Relaxed point defects in Al2SnO4 (Ama2)

Each is one defect in a periodic cell, named by the atoms that it adds and removes. Nearby atoms may have rearranged, and its site needn't be the most stable one. Unless it was free, the lattice is the bulk crystal's, which may come from another functional.

N in place of one O atom (Al16NO31Sn8, charge -1), loosely relaxed in r2SCAN:
56
Lattice="8.3102 0 -5.0343 -8.3102 0 -5.0343 0 9.4013 -5.0343" pbc="T T T"
N 0.003 9.4 -13.56
Al 0.41 7.806 -12.769
O -4.698 7.519 -10.983
O 3.595 7.525 -11.006
O 0.515 7.582 -11.012
O -2.078 6.417 -10.913
O 0.017 4.723 -10.706
Al 0.453 3.125 -10.212
Al -3.727 6.312 -10.219
Al -0.441 6.322 -10.228
Al 4.592 6.307 -10.212
Sn 2.119 8.926 -10.125
Sn -6.51 9.107 -9.944
O -4.716 2.845 -8.464
O 3.616 2.822 -8.467
O 0.55 2.907 -8.463
O 7.761 6.493 -8.466
O -3.593 6.553 -8.468
O -0.542 6.563 -8.479
O 4.698 6.576 -8.471
O -2.072 1.75 -8.372
O -6.238 7.647 -8.38
O 2.075 7.657 -8.419
O 4.133 9.398 -8.161
Al -3.708 1.596 -7.719
Al -0.408 1.593 -7.734
Al -4.604 7.801 -7.724
Al 0.456 7.8 -7.692
Al 3.689 7.806 -7.652
Al 4.622 1.59 -7.649
Sn -6.229 4.223 -7.61
Sn 2.117 4.234 -7.586
Sn -2.079 5.176 -7.616
Sn 6.196 5.165 -7.591
O -0.514 1.819 -5.977
O -3.594 1.87 -5.967
O 4.701 1.876 -5.945
O 7.808 1.857 -5.947
O -6.224 2.988 -5.878
O 2.08 2.98 -5.877
O -2.085 6.411 -5.883
O 0.504 7.542 -5.948
O -0.009 4.678 -5.674
O -4.155 4.698 -5.642
O 4.154 4.698 -5.644
Al -4.591 3.09 -5.174
Al 0.443 3.078 -5.192
Al 3.728 3.083 -5.181
Al -0.453 6.274 -5.181
Sn -2.113 0.473 -5.09
Sn 6.514 0.3 -4.902
O -2.072 1.733 -3.378
O 0.542 2.838 -3.443
O -4.134 0 -3.127
O 0.005 -0.001 -3.12
Al -0.451 1.599 -2.655

N in place of one O atom (Al16NO31Sn8, charge +1), loosely relaxed in r2SCAN:
56
Lattice="8.3102 0 -5.0343 -8.3102 0 -5.0343 0 9.4013 -5.0343" pbc="T T T"
N 0.436 9.363 -13.571
Al 0.465 7.726 -12.617
O 0.479 7.655 -10.871
O -2.113 6.519 -10.831
O 3.672 7.65 -10.834
O -4.797 7.704 -10.796
O -0.055 4.796 -10.739
Al 0.427 3.186 -10.337
Al -3.716 6.36 -10.1
Al -0.479 6.367 -10.119
Al 4.621 6.361 -10.07
Sn 2.082 9.048 -9.921
Sn -6.309 8.677 -9.668
O -4.648 2.826 -8.603
O 3.57 2.807 -8.588
O 0.55 2.929 -8.596
O -1.996 1.564 -8.459
O -0.533 6.541 -8.358
O 7.747 6.528 -8.371
O -3.545 6.612 -8.37
O 4.7 6.595 -8.313
O 2.086 7.629 -8.314
O -4.572 9.348 -8.314
O -6.201 7.279 -8.198
O 0.105 9.385 -8.096
Al -0.28 1.547 -7.891
Al 4.483 1.512 -7.827
Al -3.665 1.609 -7.796
Sn -6.237 4.147 -7.776
Sn 2.095 4.261 -7.735
Al 0.477 7.773 -7.601
Al 3.678 7.832 -7.578
Al -4.6 7.725 -7.534
Sn -2.048 5.145 -7.447
Sn 6.212 5.151 -7.444
O -0.476 1.809 -6.131
O 4.664 1.836 -6.095
O -3.567 1.935 -6.055
O 7.725 1.939 -6.059
O -6.237 2.97 -5.987
O 2.082 3.038 -5.989
O -2.066 6.486 -5.779
O 0.637 7.54 -5.829
O -0.074 4.712 -5.691
O -4.146 4.786 -5.608
O 4.166 4.781 -5.646
Sn -2.049 0.517 -5.317
Al 0.435 3.096 -5.313
Al 3.731 3.127 -5.309
Al -4.594 3.156 -5.278
Sn 6.297 0.465 -5.242
Al -0.452 6.295 -5.08
O 0.489 2.792 -3.575
O -2.155 1.516 -3.441
O 4.044 0.025 -3.077
Al -0.489 1.573 -2.755

N in place of one O atom (Al16NO31Sn8, charge +3), loosely relaxed in r2SCAN:
56
Lattice="8.3102 0 -5.0343 -8.3102 0 -5.0343 0 9.4013 -5.0343" pbc="T T T"
Al 0.455 7.883 -12.829
O -4.757 7.493 -11.149
O -2.211 6.21 -10.965
O 0.515 7.787 -11.032
O 3.64 7.789 -11.032
O 0.095 4.813 -10.664
Al -3.92 6.154 -10.361
Al -0.502 6.414 -10.32
Al 4.657 6.416 -10.32
Sn -6.234 8.964 -10.251
Al 0.455 3.187 -10.156
Sn 2.078 9.159 -9.942
O -3.76 6.502 -8.596
O 7.914 6.501 -8.596
O -0.678 6.741 -8.593
O 4.833 6.744 -8.593
O 2.077 7.55 -8.62
O -6.233 7.791 -8.492
O -0.066 0.07 -8.284
O -2.192 1.604 -8.307
O 0.541 2.912 -8.343
O 3.612 2.914 -8.343
O -4.621 3.012 -8.302
Sn -2.128 5.236 -7.817
Sn 6.28 5.236 -7.82
Al 0.479 7.811 -7.834
Al 3.675 7.813 -7.835
Al -4.612 7.884 -7.795
Al -3.83 1.61 -7.612
Al -0.562 1.602 -7.616
Al 4.717 1.604 -7.616
Sn -6.236 4.448 -7.392
Sn 2.076 3.528 -7.117
O 0.602 7.491 -6.115
O -3.698 1.836 -5.851
O 7.852 1.834 -5.851
O -0.711 1.874 -5.888
O 4.865 1.876 -5.888
O -1.945 6.213 -5.93
O -6.233 3.025 -5.781
O 0.58 4.504 -5.816
O 3.572 4.504 -5.817
O -4.251 4.816 -5.628
N 2.077 2.046 -5.548
Al -0.236 6.153 -5.326
Al -4.612 3.189 -5.122
Sn -2.237 0.404 -5.016
Sn 6.389 0.405 -5.017
Al 0.413 2.874 -4.991
Al 3.74 2.874 -4.99
O 0.447 0.137 -3.324
O 3.707 0.14 -3.325
O -1.964 1.604 -3.272
O 0.466 3.009 -3.268
O -4.091 0.072 -3.25
Al -0.326 1.607 -2.577

N in place of one O atom (Al16NO31Sn8, atomic moments summing to 0.7 μB), loosely relaxed in r2SCAN:
56
Lattice="8.3102 0 -5.0343 -8.3102 0 -5.0343 0 9.4013 -5.0343" pbc="T T T"
O 0.052 9.4 -13.2
Al 0.452 7.793 -12.688
O -2.055 6.525 -10.894
O -4.709 7.534 -10.946
O 0.57 7.565 -10.937
O 3.579 7.567 -10.938
O -0.072 4.717 -10.709
Al 0.422 3.119 -10.288
Al -3.665 6.341 -10.158
Al -0.444 6.327 -10.175
Al 4.59 6.326 -10.176
Sn -6.236 8.924 -10.06
Sn 2.074 8.953 -10.043
O -4.678 2.841 -8.489
O 0.537 2.827 -8.544
O 3.611 2.827 -8.546
O -2.076 1.692 -8.437
O -0.532 6.531 -8.427
O 4.68 6.53 -8.429
O -3.602 6.569 -8.416
O 7.749 6.571 -8.415
O -6.235 7.64 -8.37
O 2.075 7.644 -8.367
O -4.209 9.399 -8.169
O 0.03 9.379 -8.185
O 4.12 9.379 -8.183
Al -3.711 1.577 -7.736
Al -0.446 1.588 -7.727
Al 4.596 1.588 -7.73
Sn 2.075 4.085 -7.704
Sn -6.233 4.21 -7.707
Al -4.612 7.793 -7.654
Al 0.446 7.777 -7.658
Al 3.704 7.777 -7.657
Sn -2.075 5.14 -7.499
Sn 6.219 5.148 -7.49
O -3.61 1.853 -5.997
O -0.586 1.861 -5.988
O 4.733 1.861 -5.991
O 7.758 1.852 -5.994
O -6.237 3.03 -5.927
N 2.073 3.042 -5.92
O -2.106 6.518 -5.862
O 0.545 7.536 -5.912
O -4.093 4.718 -5.674
O -0.2 4.71 -5.627
O 4.35 4.709 -5.628
Al -4.586 3.118 -5.256
Al 0.367 3.135 -5.198
Al 3.781 3.134 -5.2
Sn -2.095 0.464 -5.136
Sn 6.236 0.465 -5.138
Al -0.497 6.342 -5.122
O 0.516 2.839 -3.453
O -2.084 1.695 -3.404
Al -0.451 1.575 -2.699

N in place of one O atom (Al16NO31Sn8, charge +2, atomic moments summing to 0.8 μB), loosely relaxed in r2SCAN:
56
Lattice="8.3102 0 -5.0343 -8.3102 0 -5.0343 0 9.4013 -5.0343" pbc="T T T"
Al 0.422 7.91 -12.9
O -4.711 7.479 -11.193
O 0.5 7.541 -11.177
O 3.658 7.474 -11.193
O -2.117 6.075 -11.019
O 0.366 4.723 -10.871
Al -3.821 6.189 -10.423
Al 4.602 6.23 -10.396
Al -0.411 6.251 -10.414
Sn -6.22 8.895 -10.369
Sn 2.11 8.859 -10.363
Al 0.491 3.129 -10.046
O -3.682 6.512 -8.69
O -0.536 6.573 -8.673
O 4.718 6.578 -8.657
O 7.791 6.61 -8.652
O 2.091 7.675 -8.58
O -6.241 7.765 -8.556
O -4.671 2.991 -8.253
O -0.07 0.148 -8.158
O -2.078 1.85 -8.24
O 3.631 2.964 -8.248
N 0.529 3.187 -8.23
Sn -2.04 5.159 -7.922
Sn 6.271 5.205 -7.93
Al -4.577 7.833 -7.886
Al 0.445 7.835 -7.877
Al 3.734 7.847 -7.879
Al 4.667 1.633 -7.527
Al -3.684 1.653 -7.517
Al -0.449 1.747 -7.517
Sn -6.213 4.187 -7.21
Sn 2.052 3.895 -7.147
O 0.568 7.486 -6.152
O -2.012 6.08 -5.982
O 3.656 4.632 -5.85
O -3.581 1.875 -5.769
O -0.587 1.913 -5.753
O 4.767 1.907 -5.791
O 7.765 1.914 -5.763
O -6.215 2.776 -5.723
O -4.479 4.679 -5.702
O 2.087 2.605 -5.585
O 0.514 4.677 -5.636
Al -0.325 6.218 -5.341
Al 3.704 3.013 -4.976
Al -4.616 3.054 -4.999
Sn -2.049 0.456 -4.857
Al 0.474 3.03 -4.93
Sn 6.319 0.463 -4.825
O -2.04 1.826 -3.211
O 0.576 2.96 -3.18
O -4.065 0.067 -3.128
O -0.017 0.079 -3.113
O 4.198 0.088 -3.115
Al -0.435 1.643 -2.468
